Relaxed point defects in RuSi (P213)

Each is one defect in a periodic cell, named by the atoms that it adds and removes. Nearby atoms may have rearranged, and its site needn't be the most stable one. Unless it was free, the lattice is the bulk crystal's, which may come from another functional.

One interstitial Co atom (CoRu36Si36, charge +3), relaxed in r2SCAN:
73
Lattice="0 -4.7053 -9.4105 -9.4105 0 4.7053 -4.7053 9.4105 0" pbc="T T T"
Ru -5.264 2.928 -7.623
Si -2.766 -2.792 -7.472
Si -5.173 0.636 -6.93
Si -5.141 -4.336 -6.644
Si -5.099 5.116 -6.645
Ru -7.641 -0.561 -6.489
Ru -2.922 -0.557 -6.489
Ru -7.614 4.117 -6.5
Co -5.41 -0.704 -5.402
Ru -6.503 -2.96 -5.262
Ru -1.771 -2.955 -5.251
Ru -11.197 1.803 -5.271
Ru -6.523 1.771 -5.244
Si -4.056 -2.223 -5.106
Si -9.026 -1.952 -5.119
Si -8.999 2.772 -5.099
Si -4.287 2.766 -5.083
Si -11.328 -0.417 -4.284
Si -1.911 -0.415 -4.265
Si -11.348 4.25 -4.281
Si -6.617 4.23 -4.291
Ru -8.834 -4.151 -4.156
Ru -8.927 0.57 -4.108
Ru -8.821 5.167 -4.104
Ru -4.135 5.24 -4.137
Si -6.924 -0.46 -4.038
Ru -4.05 0.612 -4.034
Ru -9.995 -1.823 -2.883
Ru -5.246 -1.829 -2.9
Ru -9.98 2.894 -2.88
Ru -5.271 2.893 -2.883
Ru -5.286 7.576 -2.898
Si -12.157 1.929 -2.766
Si -7.491 -2.801 -2.744
Si -7.495 1.946 -2.746
Si -2.734 1.963 -2.71
Si -7.479 6.604 -2.716
Si -9.872 0.387 -1.904
Si -5.103 0.392 -1.887
Si -9.821 5.09 -1.897
Si -5.117 5.103 -1.931
Ru -7.631 -0.579 -1.751
Ru -12.325 4.126 -1.779
Ru -7.611 4.127 -1.766
Ru -2.884 4.15 -1.781
Ru -2.905 -0.584 -1.749
Ru -11.209 6.473 -0.566
Ru -11.2 1.789 -0.543
Ru -6.515 1.761 -0.544
Ru -1.798 1.777 -0.53
Ru -6.503 6.475 -0.537
Si -8.996 -1.966 -0.383
Si -8.998 2.748 -0.397
Si -4.3 2.759 -0.437
Si -9 7.443 -0.412
Si -4.305 7.487 -0.439
Si -6.661 -0.433 0.445
Si -11.345 4.27 0.431
Si -6.663 4.264 0.415
Si -6.659 8.993 0.429
Ru -4.1 5.286 0.497
Ru -8.882 0.525 0.567
Ru -4.168 0.559 0.575
Ru -8.861 5.24 0.578
Ru -9.958 2.887 1.81
Ru -5.28 2.893 1.771
Ru -9.98 7.597 1.788
Si -7.509 1.899 1.927
Si -12.178 6.624 1.938
Si -7.499 6.649 1.922
Si -9.841 0.384 2.784
Si -9.853 5.108 2.769
Ru -12.321 8.842 2.913

One interstitial Co atom (CoRu36Si36, charge +1, atomic moments summing to 2 μB), relaxed in r2SCAN:
73
Lattice="0 -4.7053 -9.4105 -9.4105 0 4.7053 -4.7053 9.4105 0" pbc="T T T"
Ru -5.28 2.898 -7.629
Si -2.777 -2.745 -7.485
Si -5.092 -4.283 -6.68
Si -5.108 0.427 -6.659
Si -5.141 5.105 -6.663
Ru -7.589 -0.561 -6.499
Ru -2.895 -0.526 -6.515
Ru -7.599 4.162 -6.497
Ru -6.472 -2.921 -5.32
Ru -1.783 -2.895 -5.294
Ru -11.197 1.773 -5.3
Ru -6.501 1.788 -5.269
Si -8.998 -1.937 -5.15
Si -4.267 -1.91 -5.142
Si -4.329 2.726 -5.085
Si -8.97 2.767 -5.124
Si -11.313 4.06 -4.596
Si -11.349 -0.412 -4.315
Si -6.628 -0.39 -4.305
Si -1.932 -0.402 -4.305
Si -6.597 4.303 -4.3
Ru -8.843 -4.168 -4.192
Ru -8.847 0.572 -4.164
Ru -8.791 5.28 -4.158
Ru -4.137 0.55 -4.146
Ru -4.17 5.268 -4.139
Co -11.06 5.39 -3.056
Ru -9.991 -1.782 -2.925
Ru -5.265 -1.758 -2.927
Ru -9.947 2.901 -2.899
Ru -5.255 2.884 -2.903
Ru -5.285 7.621 -2.931
Si -7.702 -2.488 -2.794
Si -12.181 1.941 -2.756
Si -7.466 1.933 -2.763
Si -2.758 1.946 -2.783
Si -7.456 6.669 -2.785
Si -9.849 0.461 -1.956
Si -5.107 0.436 -1.935
Si -5.103 5.114 -1.935
Ru -7.637 -0.468 -1.774
Ru -2.91 -0.546 -1.799
Ru -7.513 4.124 -1.767
Ru -2.896 4.152 -1.809
Ru -12.419 4.071 -1.704
Si -9.523 5.156 -1.716
Ru -1.78 1.8 -0.578
Ru -11.224 6.519 -0.557
Ru -6.489 6.508 -0.571
Ru -11.202 1.796 -0.544
Ru -6.478 1.788 -0.541
Si -8.996 -1.918 -0.4
Si -8.986 2.761 -0.424
Si -4.278 2.773 -0.426
Si -8.988 7.495 -0.413
Si -4.31 7.49 -0.434
Si -6.644 -0.41 0.418
Si -11.368 4.294 0.428
Si -6.594 4.312 0.434
Si -6.617 9.007 0.396
Ru -4.124 5.282 0.535
Ru -8.862 0.58 0.552
Ru -4.116 0.571 0.55
Ru -8.818 5.263 0.574
Ru -9.961 2.922 1.783
Ru -5.24 2.918 1.787
Ru -9.943 7.614 1.774
Si -7.459 1.952 1.899
Si -12.158 6.628 1.873
Si -7.464 6.666 1.936
Si -9.842 0.407 2.752
Si -9.799 5.104 2.766
Ru -12.338 8.828 2.805

One interstitial Co atom (CoRu36Si36, charge -2, atomic moments summing to 1 μB), loosely relaxed in r2SCAN:
73
Lattice="0 -4.7053 -9.4105 -9.4105 0 4.7053 -4.7053 9.4105 0" pbc="T T T"
Ru -5.253 2.908 -7.656
Si -2.797 -2.758 -7.492
Si -5.059 -4.358 -6.704
Si -5.15 0.406 -6.673
Si -5.137 5.126 -6.696
Ru -7.528 -0.555 -6.536
Ru -2.933 -0.546 -6.482
Ru -7.579 4.161 -6.545
Ru -6.382 -3.035 -5.383
Ru -1.794 -2.909 -5.277
Si -9.299 -1.897 -5.335
Ru -11.177 1.801 -5.258
Ru -6.442 1.923 -5.289
Si -4.263 -1.979 -5.119
Si -8.97 2.802 -5.11
Si -4.263 2.809 -5.087
Si -11.362 -0.388 -4.284
Si -1.933 -0.416 -4.295
Si -6.428 -0.105 -4.265
Si -11.344 4.259 -4.335
Si -6.602 4.293 -4.318
Ru -8.857 -4.18 -4.223
Ru -8.805 5.214 -4.157
Co -7.71 -1.688 -4.052
Ru -8.859 0.612 -4.12
Ru -4.132 0.567 -4.138
Ru -4.166 5.273 -4.144
Ru -5.236 -1.858 -2.905
Ru -10.023 -1.776 -2.921
Ru -9.982 2.926 -2.897
Ru -5.264 2.906 -2.873
Ru -5.279 7.61 -2.918
Si -12.184 1.944 -2.768
Si -7.476 1.957 -2.752
Si -2.803 1.973 -2.792
Si -7.486 6.626 -2.774
Si -7.513 -2.982 -2.477
Si -9.839 0.42 -1.924
Si -5.128 0.369 -1.917
Si -9.791 5.131 -1.936
Si -5.112 5.115 -1.938
Ru -2.916 -0.592 -1.805
Ru -7.615 -0.55 -1.759
Ru -12.316 4.148 -1.783
Ru -7.602 4.137 -1.782
Ru -2.899 4.189 -1.79
Ru -1.909 1.749 -0.615
Ru -11.218 1.792 -0.563
Ru -6.484 6.483 -0.572
Ru -6.505 1.776 -0.548
Si -4.289 2.747 -0.451
Ru -11.167 6.449 -0.458
Si -9.008 -1.923 -0.396
Si -9.001 2.764 -0.416
Si -8.972 7.434 -0.426
Si -4.283 7.494 -0.436
Si -6.644 -0.435 0.437
Si -11.375 4.27 0.447
Si -6.614 4.278 0.428
Si -6.632 8.973 0.383
Ru -4.149 0.515 0.525
Ru -8.855 0.561 0.572
Ru -8.807 5.247 0.568
Ru -4.13 5.277 0.553
Ru -5.212 2.877 1.748
Ru -9.989 2.91 1.784
Ru -9.925 7.578 1.794
Si -7.436 1.935 1.906
Si -12.15 6.61 1.941
Si -7.437 6.635 1.921
Si -9.809 0.385 2.79
Si -9.768 5.128 2.784
Ru -12.292 8.809 2.854

One interstitial Co atom (CoRu36Si36, atomic moments summing to 3.1 μB), relaxed in r2SCAN:
73
Lattice="0 -4.7053 -9.4105 -9.4105 0 4.7053 -4.7053 9.4105 0" pbc="T T T"
Ru -5.28 2.89 -7.627
Si -2.773 -2.745 -7.487
Si -5.09 -4.282 -6.676
Si -5.111 0.426 -6.657
Si -5.144 5.1 -6.662
Ru -7.585 -0.554 -6.5
Ru -2.897 -0.528 -6.514
Ru -7.596 4.161 -6.501
Ru -6.479 -2.916 -5.325
Ru -1.782 -2.892 -5.295
Ru -11.199 1.779 -5.309
Ru -6.498 1.79 -5.262
Si -8.989 -1.94 -5.152
Si -4.27 -1.918 -5.14
Si -4.329 2.724 -5.082
Si -8.972 2.773 -5.123
Si -11.307 4.069 -4.602
Si -11.346 -0.406 -4.318
Si -6.63 -0.389 -4.302
Si -1.934 -0.408 -4.307
Si -6.597 4.3 -4.301
Ru -8.846 -4.17 -4.185
Ru -8.851 0.58 -4.172
Ru -8.782 5.269 -4.156
Ru -4.135 0.549 -4.146
Ru -4.178 5.261 -4.134
Co -11.059 5.393 -3.053
Ru -9.989 -1.779 -2.931
Ru -5.262 -1.753 -2.926
Ru -9.955 2.901 -2.893
Ru -5.257 2.881 -2.899
Ru -5.286 7.618 -2.935
Si -7.698 -2.479 -2.791
Si -12.185 1.941 -2.754
Si -7.47 1.931 -2.759
Si -2.754 1.941 -2.781
Si -7.455 6.665 -2.785
Si -9.853 0.465 -1.962
Si -5.107 0.433 -1.931
Si -5.105 5.111 -1.929
Ru -7.645 -0.45 -1.775
Ru -2.906 -0.546 -1.801
Ru -7.505 4.123 -1.761
Ru -2.896 4.147 -1.809
Ru -12.421 4.069 -1.7
Si -9.519 5.154 -1.714
Ru -1.776 1.799 -0.576
Ru -11.241 6.509 -0.554
Ru -6.482 6.516 -0.571
Ru -11.206 1.792 -0.543
Ru -6.476 1.788 -0.538
Si -8.986 -1.922 -0.404
Si -8.989 2.762 -0.43
Si -4.276 2.77 -0.424
Si -8.997 7.491 -0.424
Si -4.306 7.496 -0.431
Si -6.649 -0.41 0.417
Si -11.372 4.292 0.431
Si -6.589 4.316 0.438
Si -6.616 9.003 0.396
Ru -4.125 5.281 0.534
Ru -8.863 0.584 0.556
Ru -4.113 0.569 0.551
Ru -8.809 5.266 0.567
Ru -9.962 2.922 1.779
Ru -5.238 2.917 1.788
Ru -9.945 7.617 1.766
Si -7.463 1.956 1.9
Si -12.159 6.627 1.867
Si -7.465 6.664 1.941
Si -9.842 0.404 2.752
Si -9.794 5.109 2.762
Ru -12.338 8.826 2.799

One interstitial Co atom (CoRu36Si36, charge +2, atomic moments summing to 1 μB), loosely relaxed in r2SCAN:
73
Lattice="0 -4.7053 -9.4105 -9.4105 0 4.7053 -4.7053 9.4105 0" pbc="T T T"
Ru -5.263 2.919 -7.621
Si -2.77 -2.776 -7.473
Si -5.167 0.626 -6.927
Si -5.134 -4.334 -6.646
Si -5.104 5.11 -6.644
Ru -7.653 -0.561 -6.485
Ru -2.91 -0.549 -6.496
Ru -7.615 4.121 -6.503
Co -5.413 -0.707 -5.389
Ru -6.499 -2.972 -5.262
Ru -1.773 -2.957 -5.251
Ru -11.2 1.802 -5.27
Ru -6.527 1.782 -5.234
Si -4.055 -2.225 -5.104
Si -9.022 -1.954 -5.114
Si -8.998 2.767 -5.098
Si -4.29 2.761 -5.083
Si -11.331 -0.418 -4.283
Si -1.913 -0.409 -4.271
Si -11.35 4.246 -4.285
Si -6.62 4.229 -4.291
Ru -8.836 -4.155 -4.153
Ru -8.936 0.568 -4.106
Ru -8.821 5.159 -4.105
Ru -4.138 5.241 -4.134
Si -6.933 -0.464 -4.032
Ru -4.04 0.624 -4.034
Ru -9.99 -1.83 -2.888
Ru -5.239 -1.842 -2.894
Ru -9.984 2.891 -2.879
Ru -5.27 2.9 -2.879
Ru -5.284 7.579 -2.904
Si -12.163 1.923 -2.758
Si -7.494 1.947 -2.752
Si -7.483 -2.804 -2.743
Si -2.729 1.966 -2.709
Si -7.483 6.611 -2.722
Si -9.874 0.382 -1.9
Si -5.099 0.39 -1.894
Si -9.823 5.091 -1.897
Si -5.118 5.103 -1.928
Ru -12.33 4.126 -1.781
Ru -7.615 4.125 -1.763
Ru -2.885 4.149 -1.782
Ru -7.63 -0.58 -1.749
Ru -2.899 -0.581 -1.75
Ru -6.514 1.757 -0.55
Ru -11.215 6.47 -0.554
Ru -11.194 1.795 -0.538
Ru -1.792 1.776 -0.531
Ru -6.504 6.477 -0.542
Si -9 -1.968 -0.385
Si -8.996 2.747 -0.395
Si -4.299 2.756 -0.435
Si -9.003 7.446 -0.416
Si -4.308 7.488 -0.439
Si -6.656 -0.429 0.444
Si -11.348 4.267 0.426
Si -6.664 4.269 0.416
Si -6.652 8.993 0.428
Ru -4.106 5.286 0.487
Ru -8.872 0.531 0.568
Ru -4.156 0.556 0.573
Ru -8.863 5.247 0.575
Ru -9.959 2.891 1.808
Ru -5.285 2.89 1.758
Ru -9.98 7.6 1.789
Si -7.503 1.913 1.93
Si -12.181 6.629 1.939
Si -7.498 6.647 1.931
Si -9.841 0.384 2.78
Si -9.854 5.109 2.767
Ru -12.325 8.843 2.91

One interstitial Co atom (CoRu80Si80, charge -1), relaxed in r2SCAN:
161
Lattice="4.7053 9.4105 9.4105 9.4105 -4.7053 9.4105 4.7053 9.4105 -9.4105" pbc="T T T"
Ru 6.494 8.825 -6.485
Ru 7.648 11.168 -5.159
Si 5.11 7.462 -5.118
Si 7.457 8.97 -4.259
Si 7.468 13.699 -4.273
Ru 5.269 5.267 -4.138
Ru 5.254 9.973 -4.135
Ru 4.143 7.625 -2.938
Ru 8.851 7.621 -2.913
Ru 8.867 12.334 -2.897
Si 6.637 6.644 -2.763
Si 6.65 11.346 -2.761
Si 4.268 5.119 -1.955
Si 8.99 5.115 -1.936
Si 9.003 9.833 -1.938
Si 9.008 14.536 -1.938
Ru 6.487 4.151 -1.773
Ru 6.502 8.857 -1.791
Ru 11.194 8.865 -1.786
Ru 3.02 1.684 -0.669
Ru 7.618 6.507 -0.566
Ru 12.217 6.465 -0.601
Ru 7.623 11.204 -0.558
Si 5.147 2.732 -0.416
Si 5.15 7.516 -0.394
Si 9.817 7.47 -0.421
Si 9.829 12.187 -0.416
Si 7.483 4.292 0.413
Si 12.173 4.268 0.397
Si 7.479 9.007 0.419
Si 12.154 9.018 0.42
Si 7.474 13.702 0.413
Ru 0.537 0.514 0.516
Si 2.982 4.594 0.463
Co 1.709 3.007 0.649
Ru 9.953 5.246 0.565
Ru 5.291 5.29 0.572
Ru 5.278 9.978 0.572
Ru 9.972 9.985 0.565
Ru 9.976 14.685 0.559
Ru 4.195 2.868 1.805
Ru 8.84 2.904 1.785
Ru 4.151 7.64 1.817
Ru 8.852 7.623 1.781
Ru 13.525 7.657 1.785
Ru 8.85 12.332 1.787
Ru 8.844 17.027 1.791
Si 6.628 1.93 1.933
Si 11.332 6.645 1.927
Si 6.652 6.664 1.946
Si 6.652 11.353 1.941
Si 11.35 11.362 1.935
Si 11.353 16.039 1.938
Si 1.902 1.721 2.227
Si 13.685 5.119 2.737
Si 4.314 0.433 2.763
Si 4.288 5.096 2.787
Si 8.994 5.106 2.764
Si 8.999 9.824 2.768
Si 13.685 9.843 2.784
Si 8.998 14.531 2.765
Ru 6.497 4.147 2.918
Ru 11.198 4.135 2.904
Ru 11.192 8.844 2.906
Ru 6.506 8.854 2.927
Ru 11.195 13.562 2.917
Ru 7.63 1.791 4.134
Ru 12.323 1.784 4.133
Ru 7.625 6.486 4.131
Ru 12.326 6.493 4.13
Ru 7.624 11.2 4.14
Ru 12.325 11.204 4.135
Ru 12.323 15.91 4.152
Si 5.138 2.756 4.291
Si 9.829 2.765 4.287
Si 5.118 7.472 4.291
Si 9.832 7.458 4.275
Si 14.523 7.478 4.31
Si 9.832 12.17 4.274
Si 14.525 12.181 4.297
Si 7.471 -0.404 5.112
Si 7.475 4.29 5.116
Si 12.183 4.295 5.106
Si 7.477 8.995 5.125
Si 12.185 8.992 5.109
Si 7.481 13.702 5.136
Si 12.172 13.704 5.121
Ru 9.978 5.251 5.249
Ru 9.987 9.957 5.245
Ru 5.292 0.563 5.278
Ru 9.969 0.564 5.27
Ru 5.271 5.264 5.269
Ru 5.264 9.986 5.272
Ru 14.677 9.977 5.286
Ru 14.672 14.676 5.268
Ru 8.833 -1.787 6.478
Ru 8.851 2.918 6.491
Ru 4.145 7.621 6.491
Ru 8.868 7.586 6.471
Ru 13.562 7.613 6.49
Ru 8.892 12.311 6.465
Ru 13.535 12.331 6.495
Si 6.608 -2.751 6.612
Si 6.654 1.941 6.649
Si 11.362 1.941 6.631
Si 6.657 6.626 6.633
Si 11.36 6.624 6.63
Si 16.059 11.344 6.639
Si 6.677 11.351 6.615
Si 11.343 11.351 6.637
Si 9.056 9.759 7.413
Si 9.025 0.431 7.48
Si 9 5.122 7.459
Si 13.701 5.113 7.467
Si 13.701 9.819 7.471
Ru 11.256 -0.539 7.576
Ru 6.506 4.15 7.62
Ru 11.196 4.163 7.602
Ru 6.514 8.815 7.572
Ru 11.23 8.824 7.601
Ru 15.907 8.844 7.623
Ru 15.889 13.527 7.614
Si 9.532 -1.89 8.783
Ru 7.628 1.801 8.845
Ru 12.364 1.913 8.835
Ru 7.633 6.495 8.844
Ru 12.34 6.492 8.846
Ru 12.324 11.196 8.842
Ru 17.035 11.194 8.845
Si 9.83 2.795 9.005
Si 5.123 7.488 8.986
Si 9.834 7.473 8.996
Si 14.534 7.471 8.995
Si 14.521 12.167 8.989
Si 7.472 4.297 9.822
Si 12.184 4.302 9.826
Si 7.471 8.964 9.791
Si 12.195 8.987 9.811
Ru 9.965 0.597 10.013
Ru 9.984 5.275 9.979
Ru 10.004 9.925 9.96
Ru 14.681 9.968 9.973
Ru 8.843 2.942 11.203
Ru 8.838 7.623 11.207
Ru 13.556 7.62 11.2
Si 16.053 11.346 11.344
Si 11.346 1.969 11.363
Si 11.351 6.645 11.351
Si 8.998 5.129 12.183
Si 13.709 5.125 12.188
Si 13.704 9.82 12.176
Ru 11.201 4.147 12.337
Ru 11.204 8.845 12.324
Ru 15.907 8.847 12.331
Ru 11.167 -0.554 12.352
Ru 12.324 1.787 13.558
Ru 12.321 6.499 13.552
Si 9.819 7.477 13.697
Si 14.531 7.472 13.691
Si 12.176 4.295 14.537
Si 13.708 5.098 16.899

One interstitial Co atom (CoRu80Si80, charge -3), relaxed in r2SCAN:
161
Lattice="4.7053 9.4105 9.4105 9.4105 -4.7053 9.4105 4.7053 9.4105 -9.4105" pbc="T T T"
Ru 6.493 8.831 -6.477
Ru 7.641 11.161 -5.151
Si 5.111 7.459 -5.121
Si 7.45 8.969 -4.256
Si 7.466 13.697 -4.278
Ru 5.265 5.263 -4.138
Ru 5.242 9.97 -4.139
Ru 4.138 7.619 -2.942
Ru 8.853 7.623 -2.918
Ru 8.865 12.337 -2.901
Si 6.64 6.64 -2.763
Si 6.648 11.344 -2.771
Si 4.251 5.109 -1.953
Si 8.986 5.102 -1.938
Si 9.001 9.834 -1.945
Si 9.008 14.539 -1.942
Ru 6.485 4.15 -1.78
Ru 6.497 8.854 -1.793
Ru 11.19 8.882 -1.784
Ru 3.03 1.671 -0.677
Ru 7.625 6.501 -0.566
Ru 12.187 6.468 -0.612
Ru 7.623 11.201 -0.565
Si 5.156 2.72 -0.424
Si 5.152 7.518 -0.379
Si 9.826 7.462 -0.427
Si 9.828 12.184 -0.419
Si 7.474 4.291 0.411
Si 12.174 4.269 0.388
Si 2.983 4.593 0.439
Si 7.482 9.002 0.413
Si 12.163 9.008 0.421
Si 7.474 13.7 0.41
Ru 0.56 0.496 0.482
Co 1.702 3.008 0.641
Ru 9.948 5.237 0.567
Ru 5.281 5.292 0.578
Ru 5.282 9.976 0.572
Ru 9.974 9.983 0.564
Ru 9.977 14.691 0.558
Ru 4.206 2.842 1.782
Ru 8.83 2.897 1.783
Ru 4.157 7.647 1.838
Ru 8.853 7.616 1.776
Ru 13.527 7.641 1.815
Ru 8.848 12.33 1.785
Ru 8.842 17.03 1.787
Si 6.618 1.924 1.931
Si 11.333 6.64 1.92
Si 6.651 6.666 1.94
Si 6.652 11.35 1.943
Si 11.348 11.361 1.93
Si 11.351 16.043 1.943
Si 1.909 1.72 2.22
Si 13.697 5.136 2.717
Si 4.309 0.436 2.756
Si 4.265 5.08 2.777
Si 8.99 5.095 2.762
Si 8.997 9.818 2.764
Si 13.69 9.835 2.777
Si 8.998 14.531 2.76
Ru 6.486 4.14 2.917
Ru 11.195 4.128 2.902
Ru 11.189 8.837 2.906
Ru 6.52 8.856 2.926
Ru 11.195 13.561 2.918
Ru 7.628 1.787 4.135
Ru 12.324 1.781 4.131
Ru 7.622 6.479 4.124
Ru 12.316 6.486 4.128
Ru 7.628 11.2 4.141
Ru 12.326 11.197 4.126
Ru 12.32 15.898 4.152
Si 5.129 2.752 4.284
Si 9.825 2.759 4.288
Si 9.831 7.448 4.268
Si 5.114 7.475 4.282
Si 14.525 7.472 4.29
Si 9.835 12.162 4.268
Si 14.525 12.178 4.293
Si 7.466 -0.409 5.109
Si 7.469 4.282 5.111
Si 12.183 4.29 5.101
Si 7.473 8.993 5.125
Si 12.188 8.985 5.104
Si 7.479 13.697 5.143
Si 12.168 13.698 5.126
Ru 9.974 5.243 5.242
Ru 9.991 9.951 5.237
Ru 5.29 0.571 5.273
Ru 9.971 0.564 5.276
Ru 5.269 5.267 5.263
Ru 5.259 9.982 5.27
Ru 14.675 9.974 5.28
Ru 14.666 14.671 5.272
Ru 8.818 -1.789 6.486
Ru 8.847 2.913 6.491
Ru 4.145 7.622 6.489
Ru 8.868 7.577 6.462
Ru 13.563 7.607 6.481
Ru 8.902 12.294 6.459
Ru 13.532 12.315 6.486
Si 6.595 -2.74 6.608
Si 11.366 1.933 6.636
Si 6.66 6.618 6.628
Si 11.363 6.614 6.626
Si 6.681 11.339 6.61
Si 11.34 11.349 6.634
Si 16.059 11.341 6.634
Si 6.651 1.936 6.652
Si 9.059 9.75 7.405
Si 9.04 0.419 7.5
Si 8.997 5.121 7.451
Si 13.699 5.109 7.461
Si 13.698 9.813 7.462
Ru 11.287 -0.563 7.565
Ru 6.503 4.149 7.617
Ru 11.193 4.164 7.59
Ru 6.526 8.809 7.558
Ru 11.232 8.815 7.593
Ru 15.905 8.843 7.624
Ru 15.885 13.513 7.617
Si 9.52 -1.91 8.782
Ru 7.625 1.806 8.847
Ru 12.366 1.938 8.838
Ru 7.636 6.494 8.842
Ru 12.342 6.484 8.845
Ru 12.324 11.188 8.839
Ru 17.034 11.19 8.843
Si 9.834 2.793 9.001
Si 5.122 7.495 8.984
Si 9.84 7.467 8.999
Si 14.534 7.465 8.993
Si 14.514 12.163 8.99
Si 7.469 4.298 9.818
Si 12.185 4.287 9.822
Si 7.48 8.955 9.784
Si 12.196 8.978 9.807
Ru 10.005 9.906 9.947
Ru 9.946 0.599 9.996
Ru 9.984 5.269 9.969
Ru 14.681 9.965 9.972
Ru 8.836 2.941 11.194
Ru 8.84 7.612 11.21
Ru 13.557 7.615 11.198
Si 11.351 6.637 11.348
Si 16.054 11.342 11.342
Si 11.349 1.959 11.356
Si 8.999 5.127 12.178
Si 13.716 5.126 12.194
Si 13.701 9.817 12.175
Ru 11.183 -0.529 12.349
Ru 11.191 4.141 12.329
Ru 11.197 8.84 12.322
Ru 15.902 8.843 12.335
Ru 12.319 6.498 13.548
Ru 12.318 1.788 13.565
Si 9.818 7.47 13.697
Si 14.523 7.472 13.7
Si 12.169 4.291 14.531
Si 13.711 5.096 16.911
